Relaxed crystal structures

NaYHf2O6 (Imm2), relaxed in r2SCAN:
{"group": "Imm2", "cell": {"a": 5.743, "b": 7.944, "c": 5.597}, "sites": [["Na", "2a", 0, 0, 0], ["Y", "2b", 0, 0.5, 0.0494], ["Hf", "4d", 0, 0.2469, 0.5186], ["O", "2a", 0, 0, 0.4148], ["O", "2b", 0, 0.5, 0.6523], ["O", "8e", 0.2345, 0.3149, 0.2495]]}

NaYTc2O6 (Pmc21), relaxed in r2SCAN:
{"group": "Pmc2_1", "cell": {"a": 7.722, "b": 5.348, "c": 5.541}, "sites": [["Na", "2a", 0, 0.7416, 0.04], ["Y", "2b", 0.5, 0.7645, 0.9338], ["Tc", "4c", 0.2411, 0.2548, -0.0035], ["O", "2a", 0, 0.8323, 0.4698], ["O", "2b", 0.5, 0.6467, 0.531], ["O", "4c", 0.217, 0.4367, 0.3056], ["O", "4c", 0.3132, 0.0481, 0.7031]]}

NaLaTc2O6 (Pmc21), relaxed in r2SCAN:
{"group": "Pmc2_1", "cell": {"a": 7.823, "b": 5.539, "c": 5.548}, "sites": [["Na", "2a", 0, 0.7407, 0.022], ["La", "2b", 0.5, 0.7539, 0.9697], ["Tc", "4c", 0.2382, 0.2517, -0.0025], ["O", "2a", 0, 0.8267, 0.4825], ["O", "2b", 0.5, 0.6815, 0.5078], ["O", "4c", 0.2201, 0.4637, 0.2837], ["O", "4c", 0.2965, 0.0272, 0.721]]}

NaBiTc2O6 (R3), relaxed in r2SCAN:
{"group": "R3", "cell": {"a": 5.542, "c": 13.537}, "sites": [["Bi", "3a", 0, 0, 0.288], ["Na", "3a", 0, 0, 0.7735], ["Tc", "3a", 0, 0, 0.012], ["Tc", "3a", 0, 0, 0.5143], ["O", "9b", 0.5765, 0.0012, 0.2611], ["O", "9b", 0.9834, 0.4157, 0.7537]]}

NaBiTc2O6 (Pmc21), relaxed in r2SCAN:
{"group": "Pmc2_1", "cell": {"a": 7.813, "b": 5.458, "c": 5.561}, "sites": [["Na", "2a", 0, 0.7438, 0.022], ["Bi", "2b", 0.5, 0.7584, 0.9359], ["Tc", "4c", 0.2378, 0.2544, -0.0135], ["O", "2a", 0, 0.8288, 0.4643], ["O", "2b", 0.5, 0.6643, 0.5132], ["O", "4c", 0.2158, 0.448, 0.2875], ["O", "4c", 0.3003, 0.0407, 0.6995]]}

NaLaTcO4 (Aem2), relaxed in r2SCAN:
{"group": "Aem2", "cell": {"a": 5.619, "b": 5.484, "c": 12.093}, "sites": [["Tc", "4c", 0.2483, 0.25, 0], ["La", "4c", 0.2369, 0.25, 0.3416], ["Na", "4c", 0.27, 0.25, 0.6382], ["O", "4a", 0, 0, 0.0086], ["O", "4b", 0.5, 0, 0.9698], ["O", "4c", 0.3074, 0.25, 0.1598], ["O", "4c", 0.1936, 0.25, 0.8282]]}

NaAcTcO4 (Aem2), relaxed in r2SCAN:
{"group": "Aem2", "cell": {"a": 5.61, "b": 5.558, "c": 12.491}, "sites": [["Tc", "4c", 0.2492, 0.25, 0], ["Ac", "4c", 0.2441, 0.25, 0.3415], ["Na", "4c", 0.2712, 0.25, 0.6351], ["O", "4a", 0, 0, -0.0007], ["O", "4b", 0.5, 0, 0.9791], ["O", "4c", 0.2878, 0.25, 0.1546], ["O", "4c", 0.2226, 0.25, 0.8287]]}

NaMnO2 (Pmmn), relaxed in r2SCAN:
{"group": "Pmmn", "origin": 2, "cell": {"a": 2.85, "b": 4.776, "c": 6.289}, "sites": [["Na", "2a", 0.25, 0.25, 0.1223], ["Mn", "2a", 0.25, 0.25, 0.6234], ["O", "2b", 0.25, 0.75, 0.1736], ["O", "2b", 0.25, 0.75, 0.5837]]}

NaBiTc2O6 (R3), relaxed in HSE06:
{"group": "R3", "cell": {"a": 5.521, "c": 13.569}, "sites": [["Bi", "3a", 0, 0, 0.288], ["Na", "3a", 0, 0, 0.7705], ["Tc", "3a", 0, 0, 0.0087], ["Tc", "3a", 0, 0, 0.5121], ["O", "9b", 0.5728, 0.0007, 0.2588], ["O", "9b", 0.982, 0.4192, 0.7505]]}

NaYTc2O6 (P21/m), relaxed in r2SCAN:
{"group": "P2_1/m", "cell": {"a": 5.555, "b": 7.67, "c": 5.366, "beta": 89.5}, "sites": [["Na", "2e", 0.048, 0.25, 0.9855], ["Y", "2e", 0.5625, 0.25, 0.5143], ["Tc", "2c", 0, 0, 0.5], ["Tc", "2b", 0.5, 0, 0], ["O", "2e", 0.4681, 0.25, 0.1056], ["O", "2e", 0.9676, 0.25, 0.4038], ["O", "4f", 0.3083, 0.0444, 0.687], ["O", "4f", 0.7828, 0.0581, 0.7863]]}

NaYTc2O6 (R3), relaxed in r2SCAN:
{"group": "R3", "cell": {"a": 5.36, "c": 15.077}, "sites": [["Na", "3a", 0, 0, 0.362], ["Y", "3a", 0, 0, 0.6351], ["Tc", "3a", 0, 0, 0.1527], ["Tc", "3a", 0, 0, 0.8348], ["O", "9b", 0.3179, 0.0204, 0.2335], ["O", "9b", 0.6834, 0.9535, 0.7518]]}
